Relaxed structures: amorphous In44Zn41Sn15 oxide

A learned potential made each cell by melting and quenching, and DFT then relaxed it at 0 K.

A cell of the glass, with its volume free (In18O56Sn6Zn17), relaxed in r2SCAN+rVV10:
97
Lattice="10.852 0 0 0 10.852 0 0 0 10.852" pbc="T T T"
O 3.319 5.664 0.05
O 0.208 5.273 0.219
O 1.663 7.825 0.365
O 9.836 10.357 0.394
Zn 7.94 10.702 0.383
O 2.26 2.712 0.617
Zn 6.97 4.348 0.595
O 6.815 9.152 0.607
Zn 10.037 3.713 0.747
O 6.663 6.313 0.976
O 3.952 0.257 1.243
O 6.697 1.28 1.21
Zn 1.655 5.995 1.215
O 4.204 8.251 1.208
O 5.168 3.974 1.33
O 10.535 1.807 1.643
In 4.609 6.102 1.659
In 2.407 9.359 1.662
O 8.458 3.938 1.787
In 4.883 2.052 2.134
O 10.835 8.649 2.095
Sn 1.561 2.216 2.385
In 6.986 8.084 2.486
In 10.024 10.614 2.643
O 1.429 0.208 2.825
O 2.715 5.999 2.879
Zn 7.216 0.685 3.011
O 8.009 9.807 2.958
Zn 8.097 5.226 3.132
Zn 9.539 2.89 3.246
O 3.257 2.785 3.325
O 0.518 3.706 3.279
O 5.546 6.865 3.412
O 8.499 6.991 3.448
O 2.54 8.763 3.731
In 10.383 7.674 3.808
O 8.896 1.224 3.944
O 5.939 1.894 4.023
In 1.826 4.844 4.378
In 3.91 7.423 4.5
O 8.504 3.982 4.562
O 10.678 9.594 4.639
Sn 1.865 10.355 4.757
O 3.604 0.444 4.92
Zn 4.107 2.34 5.104
O 0.187 6.229 5.158
In 7.492 2.064 5.466
O 0.798 1.056 5.561
O 2.911 6.095 5.8
Zn 4.905 10.296 5.809
O 2.376 3.447 5.911
O 4.909 8.463 6
In 9.342 4.868 6.217
In 10.158 10.571 6.432
O 1.78 9.227 6.521
O 6.037 0.722 6.632
O 8.638 0.963 6.876
O 4.841 3.374 6.861
In 1.051 7.264 6.945
O 7.842 3.416 7.024
O 7.648 6.058 6.971
O 8.785 9.14 7.119
Sn 1.374 2.12 7.198
O 10.627 3.457 7.287
Sn 3.317 4.719 7.329
O 10.203 6.152 7.747
O 2.901 0.801 7.757
Zn 4.984 7.799 7.785
In 6.407 4.572 7.922
Zn 4.714 1.52 7.964
Sn 8.597 7.419 8.043
In 7.234 10.419 8.002
O 0.312 0.585 8.207
O 4.791 5.854 8.171
O 2.021 6.039 8.328
In 8.953 2.385 8.47
Sn 1.932 9.994 8.497
O 2.237 3.443 8.575
O 6.722 8.24 8.631
O 0.521 8.555 8.707
O 3.603 8.777 8.984
In 0.513 4.653 9.107
O 5.529 0.033 9.207
O 8.029 0.831 9.526
O 7.25 3.678 9.646
O 4.544 2.395 9.767
Zn 2.854 7.17 9.791
O 10.377 2.819 9.903
O 8.956 7.402 10
Zn 6.383 1.848 10.172
Zn 7.057 7.513 10.438
O 1.778 10.678 10.441
Zn 0.049 0.978 10.487
Zn 3.128 1.234 10.509
Zn 3.702 3.86 10.642
In 4.906 9.682 10.736
In 10.59 8.421 10.758

A cell of the glass, with its volume free (In18O56Sn6Zn17), relaxed in r2SCAN+rVV10:
97
Lattice="10.8488 0 0 0 10.8488 0 0 0 10.8488" pbc="T T T"
Zn 9.189 5.262 0.179
Zn 4.942 5.87 0.153
In 0.203 8.002 0.233
In 7.534 2.308 0.301
In 4.037 2.933 0.548
In 2.046 5.396 0.708
Sn 7.092 7.697 0.66
In 0.21 2.579 0.836
O 9.032 7.147 0.802
O 5.093 7.75 0.757
O 2.218 7.684 0.893
In 9.789 10.654 1.096
O 0.832 0.589 1.234
O 9.101 3.675 1.263
O 5.888 2.596 1.503
O 3.889 4.888 1.552
O 8.031 0.501 1.976
O 3.216 1.942 2.111
In 3.718 8.625 2.074
O 10.44 8.965 2.164
O 0.839 4.283 2.311
O 4.89 10.369 2.374
O 7.303 8.157 2.648
Zn 2.069 0.432 2.711
Zn 4.992 1.442 2.849
Zn 6.672 9.983 2.755
Zn 9.243 7.564 2.883
O 10.324 2.065 2.951
Zn 2.124 3.135 3.252
Sn 9.867 4.036 3.343
Zn 4.25 5.33 3.487
O 2.288 9.435 3.507
O 4.29 7.36 3.668
Sn 8.713 1.215 3.762
O 9.322 5.87 3.813
Zn 0.435 9.408 3.943
O 6.051 5.254 4.125
Zn 6.282 7.156 4.11
O 8.188 3.047 4.216
O 2.038 1.499 4.354
O 7.463 10.64 4.538
O 3.038 4.229 4.578
O 5.26 1.9 4.725
O 10.039 0.193 4.934
O 9.963 8.348 4.858
O 0.043 3.773 5.173
In 3.268 8.433 5.239
In 6.482 3.701 5.38
O 7.483 7.798 5.537
Zn 3.585 2.505 5.641
In 0.577 1.732 5.755
In 1.578 5.143 5.786
In 9.051 6.409 5.895
O 4.986 9.324 5.873
Sn 8.735 9.56 5.865
In 5.97 0.307 6.025
O 3.007 6.639 6.297
O 1.921 9.564 6.42
O 7.956 4.758 6.645
O 0.166 6.495 6.606
O 7.106 2.054 6.863
O 4.918 3.773 6.921
O 2.296 1.902 6.986
Zn 6.085 8.176 6.979
Zn 0.668 8.365 7.236
O 7.326 9.853 7.298
O 10.17 1.737 7.477
O 10.023 9.727 7.506
O 4.728 0.813 7.589
In 8.735 3.134 7.788
O 1.85 4.575 7.836
In 3.921 5.452 7.825
In 2.894 10.744 7.849
O 5.671 6.635 7.993
O 8.788 7.159 8.09
Sn 5.663 2.398 8.382
In 7.409 5.672 8.622
In 0.317 5.816 8.654
Zn 2.157 2.801 8.769
Zn 8.479 8.899 8.824
Sn 10.479 0.342 8.9
O 9.496 4.625 9.078
O 1.122 7.8 9.06
O 1.511 0.701 9.22
O 7.136 3.541 9.243
O 3.917 9.487 9.217
O 4.101 3.149 9.382
Zn 5.594 10.198 9.713
O 3.414 5.998 9.813
Zn 3.028 7.929 9.792
O 6.29 1.117 9.869
O 9.985 9.621 10.143
O 7.188 9.203 10.246
O 9.528 1.487 10.377
O 1.802 3.397 10.663
O 6.874 5.848 10.708
O 0.237 5.899 10.782

A cell of the glass, with its volume free (In18O58Sn7Zn17), relaxed in r2SCAN+rVV10:
100
Lattice="10.8165 0 0 0 10.8165 0 0 0 10.8165" pbc="T T T"
O 2.681 0.413 0.014
O 8.958 1.689 0.058
O 5.289 6.305 0.175
O 2.866 8.412 0.352
Zn 9.249 10.671 0.468
Sn 1.146 4.743 0.578
O 10.679 9.479 0.743
In 6.482 7.877 1.019
Zn 4.58 4.725 1.065
O 0.388 6.517 1.11
O 10.061 4.192 1.269
O 2.713 3.804 1.384
O 7.571 9.93 1.486
O 8.547 7.172 1.63
In 8.461 2.788 1.813
Zn 1.892 7.44 1.843
Zn 3.771 9.254 1.931
Zn 0.621 10.434 2.325
O 6.586 2.067 2.394
Zn 9.716 5.765 2.482
O 4.491 0.051 2.575
Zn 6.35 0.127 2.749
O 5.194 8.003 2.699
O 1.96 9.129 2.833
O 5.189 4.946 2.94
O 1.575 1.169 2.953
O 2.811 6.176 2.985
In 8.736 8.678 3.013
O 9.601 1.544 3.099
O 8.107 4.301 3.23
Zn 3.002 4.226 3.35
Sn 6.134 3.382 3.846
O 10.721 6.827 3.871
O 10.155 9.883 3.856
O 1.022 4.102 3.964
In 3.353 0.828 4.062
Sn 4.385 6.744 4.122
Sn 0.444 2.239 4.172
O 7.359 10.053 4.204
O 4.193 2.775 4.286
O 8.034 7.438 4.462
In 1.153 8.423 4.625
Zn 8.008 5.626 4.654
Sn 8.833 0.508 4.761
O 3.165 8.072 5.093
O 7.127 1.763 5.184
In 0.341 5.472 5.402
O 6.693 4.411 5.484
O 1.935 1.911 5.552
O 9.902 2.02 5.648
O 3.899 5.234 5.571
O 5.581 7.296 5.819
O 3.993 0.071 5.945
In 7.247 8.646 5.891
O 0.929 9.892 6.05
O 9.253 5.049 6.171
In 3.253 3.412 6.387
In 8.233 3.233 6.487
O 0.626 7.211 6.598
O 8.798 10.422 6.586
In 5.804 0.891 6.709
Zn 5.519 5.493 6.703
In 4.064 8.712 6.847
O 1.492 4.698 7.107
In 2.024 0.424 7.17
O 5.014 2.777 7.311
O 6.017 9.642 7.335
In 10.344 9.004 7.353
O 8.499 7.895 7.461
Zn 8.72 6.019 7.823
O 7.344 1.892 7.934
O 9.73 2.861 8.125
Zn 0.793 3.191 8.147
O 6.762 4.931 8.122
O 3.49 7.078 8.113
O 2.471 2.226 8.167
Sn 1.564 6.453 8.241
In 9.159 0.84 8.406
O 3.029 9.828 8.399
O 0.265 10.774 8.55
Zn 7.109 8.8 8.839
Sn 6.015 3 9.114
O 0.44 8.018 9.137
O 9.959 5.601 9.295
O 8.329 10.165 9.562
O 5.486 1.155 9.809
Zn 6.796 5.657 9.949
Zn 4.219 10.415 9.861
In 9.43 3.66 10.033
O 2.22 5.699 9.971
O 7.72 7.349 10.02
O 0.859 3.202 10.148
Zn 3.81 7.119 10.058
In 1.458 9.698 10.068
O 4.483 3.71 10.182
In 2.889 2.37 10.331
O 5.626 9.161 10.326
O 7.358 3.839 10.511
Zn 6.759 0.028 10.64
In 9.764 7.389 10.599

A cell of the glass, with its volume free (In18O56Sn6Zn17), relaxed in r2SCAN+rVV10:
97
Lattice="10.7472 0 0 0 10.7472 0 0 0 10.7472" pbc="T T T"
O 5.153 0.237 0.028
Sn 8.469 3.812 0.012
O 5.005 7.404 0.026
O 6.64 4.845 0.085
Zn 8.698 7.135 0.208
In 6.167 9.122 0.227
O 1.676 0.404 0.389
O 9.659 2.111 0.394
O 1.351 3.862 0.497
O 9.446 5.378 0.97
O 4.394 3.005 1.081
Zn 3.398 7.452 1.312
O 1.575 6.405 1.497
O 7.616 8.004 1.457
Zn 2.758 4.288 1.694
O 7.746 0.476 1.788
O 10.62 9.236 1.774
In 5.396 0.843 2.025
O 7.829 3.405 1.962
In 5.797 4.225 2.194
Zn 8.718 9.512 2.212
O 4.156 5.656 2.276
O 5.432 9.394 2.342
In 1.631 10.495 2.374
In 9.235 1.844 2.564
O 2.559 8.618 2.821
In 8.758 5.133 2.964
O 3.485 0.457 3.055
In 0.744 7.56 3.121
In 6.404 7.689 3.206
O 0.344 1.026 3.328
O 5.464 2.43 3.424
O 6.799 5.613 3.494
O 2.589 3.784 3.636
O 9.875 3.608 3.779
O 9.642 6.764 3.79
Zn 4.07 9.426 3.907
Zn 3.271 2.047 4.005
O 7.848 9.084 3.991
In 3.563 5.826 4.295
O 4.717 7.568 4.514
O 10.68 9.067 4.53
O 8.774 1.11 4.599
O 1.528 6.196 4.701
In 0.902 4.072 4.813
Sn 10.601 0.265 5.195
Zn 5.288 3.007 5.247
Sn 9.091 8.02 5.295
In 7.268 10.637 5.368
Zn 9.001 2.934 5.488
O 5.265 9.974 5.529
O 7.119 3.414 5.725
O 4.725 4.867 5.748
Zn 6.674 5.378 5.838
O 3.716 1.967 5.914
O 0.371 2.247 5.917
O 7.323 7.181 5.9
O 1.618 10.658 5.988
Zn 5.407 8.037 6.279
O 8.935 9.811 6.432
O 10.067 4.802 6.457
O 1.869 4.332 6.8
In 1.109 6.388 6.911
O 9.982 7.388 7.035
O 6.741 0.884 7.134
Zn 2.081 1.486 7.075
O 2.553 7.841 7.137
In 4.728 0.528 7.158
Zn 3.729 4.234 7.379
O 9.055 2.387 7.513
Zn 1.706 9.503 7.532
Sn 7.121 2.786 7.734
Sn 0.036 3.402 7.751
Zn 8.882 5.831 7.814
O 7.149 4.845 7.919
O 5.034 2.717 8.075
O 5.246 7.867 8.118
O 3.149 0.025 8.292
In 9.07 8.931 8.4
O 1.298 2.258 8.694
O 0.158 9.863 8.678
O 4.309 5.197 9.011
O 1.643 6.003 8.996
In 3.396 7.27 9.012
O 8.05 7.153 9.094
In 6.157 6.297 9.229
O 9.876 4.52 9.314
O 7.246 2.457 9.793
O 7.905 9.827 9.903
In 5.076 3.445 9.997
O 10.429 7.428 10.228
Zn 3.353 10.592 10.213
O 2.691 8.664 10.466
Zn 8.15 0.822 10.553
Zn 0.886 2.096 10.596
Sn 0.575 5.632 10.635
In 0.675 9.213 10.551

A cell of the glass, with its volume free (In18O56Sn6Zn17), relaxed in r2SCAN+rVV10:
97
Lattice="10.812 0 0 0 10.812 0 0 0 10.812" pbc="T T T"
O 5.655 0.882 0.105
O 0.368 10.532 0.205
O 8.612 9.373 0.258
In 7.711 7.306 0.49
O 6.098 8.783 0.518
O 8.338 1.205 0.568
O 6.216 3.352 0.962
In 1.908 4.014 0.972
Zn 4.893 5.767 1.05
In 4.422 2.372 1.261
Zn 1.917 7.114 1.4
Zn 0.713 1.187 1.465
Sn 7.245 10.511 1.465
O 10.715 3.014 1.601
O 6.638 6.019 1.63
Sn 4.392 9.052 1.619
O 2.404 2.037 1.731
In 10.17 8.925 1.657
O 3.776 4.441 1.886
O 9.165 7.07 1.97
O 3.751 7.235 2.012
O 1.214 5.525 2.328
O 3.009 10.21 2.425
Zn 7.292 3.19 2.468
O 5.694 10.145 2.724
O 1.033 8.29 2.754
O 0.088 10.809 2.906
O 7.463 1.304 3.045
O 8.481 9.654 2.979
Zn 7.8 6.068 3.181
O 4.726 2.247 3.395
Zn 3.034 5.369 3.368
In 10.636 4.03 3.495
O 8.37 4.228 3.582
Zn 2.817 2.199 3.69
Sn 1.681 9.91 3.837
In 9.274 0.787 3.954
Zn 0.748 6.892 4.044
O 1.91 3.779 4.294
In 5.782 0.836 4.383
O 6.731 6.982 4.59
In 7.88 8.658 4.742
O 1.978 0.841 4.761
O 10.404 5.645 4.784
O 2.674 6.394 4.932
O 10.01 2.452 4.957
O 0.821 8.698 5.272
Zn 8.266 3.629 5.472
O 6.404 9.974 5.55
O 9.023 10.441 5.675
O 7.079 1.949 5.866
Zn 5.702 6.282 6.112
O 3.147 9.648 6.085
In 2.296 4.518 6.181
O 4.464 1.343 6.313
O 9.113 7.834 6.351
O 6.888 4.81 6.538
Zn 10.067 5.922 6.619
In 2.471 7.689 6.575
Zn 4.953 9.353 6.616
Sn 2.571 0.731 6.699
In 5.56 3.077 6.821
Sn 10.442 9.393 6.763
O 0.547 0.334 7.091
In 10.513 2.299 7.115
O 9.381 4.022 7.124
O 4.155 4.594 7.072
In 7.429 0.161 7.167
O 1.828 2.674 7.2
O 4.58 7.485 7.208
O 1.312 5.99 7.295
O 1.06 8.536 8.076
Zn 8.42 7.927 8.299
O 9.077 9.736 8.274
O 5.825 9.845 8.332
In 7.871 4.913 8.444
O 9.538 6.344 8.564
O 8.005 1.409 8.685
O 2.822 0.447 8.763
O 6.01 3.469 8.852
Zn 4.258 4.513 9.126
Zn 1.923 2.327 9.231
O 7.068 6.927 9.243
O 10.774 1.99 9.303
In 0.672 6.439 9.25
In 5.159 7.893 9.314
Zn 4.622 0.068 9.502
In 9.497 0.289 9.847
In 1.749 9.597 9.785
O 4.225 6.185 10.047
O 0.886 4.579 10.078
Sn 7.059 2.389 10.231
O 3.347 3.135 10.21
O 8.371 3.946 10.186
O 3.714 9.239 10.425
Zn 10.14 3.477 10.535
O 0.932 7.829 10.752

A cell of the glass, with its volume free (In20O59Sn6Zn17), relaxed in r2SCAN+rVV10:
102
Lattice="10.9659 0 0 0 10.9659 0 0 0 10.9659" pbc="T T T"
Sn 1.839 2.205 0.133
O 9.203 9.647 0.124
O 6.367 10.775 0.075
O 2.66 6.746 0.492
O 3.499 0.977 0.575
Zn 5.403 1.455 0.625
In 10.342 0.324 0.759
In 9.736 3.992 0.757
O 5.229 5.369 0.811
O 6.396 7.829 0.941
O 3.799 9.119 0.856
O 2.764 3.747 1.078
Sn 10.301 8.139 1.158
In 7.413 9.56 1.448
Sn 2.392 10.438 1.4
Sn 1.551 5.341 1.588
In 4.469 7.216 1.687
O 0.58 9.567 1.73
O 8.051 3.727 1.905
O 1.062 1.295 1.964
O 0.124 6.681 2.286
O 8.883 0.245 2.356
O 6.004 1.939 2.376
O 0.174 3.95 2.398
In 5.791 4.108 2.383
O 8.968 8.305 2.644
Zn 7.938 1.887 2.711
O 2.795 5.815 3.099
O 2.909 10.187 3.282
O 6.675 9.659 3.421
O 6.707 5.636 3.456
Sn 0.246 2.288 3.557
O 4.541 7.844 3.72
Zn 4.771 9.906 3.784
Zn 8.191 4.32 3.893
O 4.421 3.48 3.959
O 9.324 2.456 4.128
In 10.041 7.174 4.166
In 8.765 9.973 4.182
Zn 5.307 1.684 4.25
Zn 2.769 4.269 4.387
Zn 1.398 9.968 4.443
In 6.431 7.375 4.54
O 0.795 0.801 4.788
O 6.839 2.982 4.782
In 2.866 7.116 4.81
O 10.669 9.095 4.909
O 1.136 3.448 4.976
O 9.296 5.417 5.04
O 4.8 0.195 5.271
O 0.821 6.536 5.343
O 8.169 8.154 5.355
In 5.284 4.102 5.848
Zn 10.943 4.762 5.848
O 8.323 0.157 5.904
Zn 8.195 2.144 5.888
O 2.397 8.852 5.919
O 3.494 5.494 5.966
O 6.332 5.912 6.201
In 1.56 1.771 6.452
O 5.505 8.487 6.543
O 3.259 2.967 6.695
Zn 7.21 9.427 6.654
In 0.547 8.02 6.838
In 4.042 9.976 6.861
In 8.255 5.671 6.965
O 8.602 3.574 7.19
Zn 9.668 10.762 7.291
O 5.814 2.993 7.5
O 2.706 0.453 7.604
O 10.903 1.245 7.66
O 0.387 4.234 7.708
In 2.468 4.626 7.724
O 9.729 6.94 7.676
Zn 5.561 6.825 7.781
O 10.907 9.471 8.16
O 8.114 9.766 8.304
In 4.249 1.915 8.373
O 1.527 6.694 8.352
O 5.285 0.021 8.483
In 9.964 2.72 8.704
O 6.952 5.734 8.85
Zn 1.466 10.492 8.808
O 3.889 5.442 8.985
O 2.969 9.137 8.979
In 7.079 3.567 9.057
Zn 7.194 0.228 9.234
In 10.675 5.772 9.18
Zn 9.341 8.611 9.187
O 8.19 1.793 9.403
O 2.587 2.893 9.366
O 5.079 7.697 9.498
Sn 3.059 7.216 9.56
O 9.086 4.384 9.773
In 4.804 9.706 10.1
O 5.392 2.811 10.191
O 9.876 7.234 10.446
Zn 6.488 6.521 10.536
O 1.271 0.14 10.626
Zn 4.075 4.241 10.582
O 10.691 2.256 10.805
O 0.534 4.919 10.884
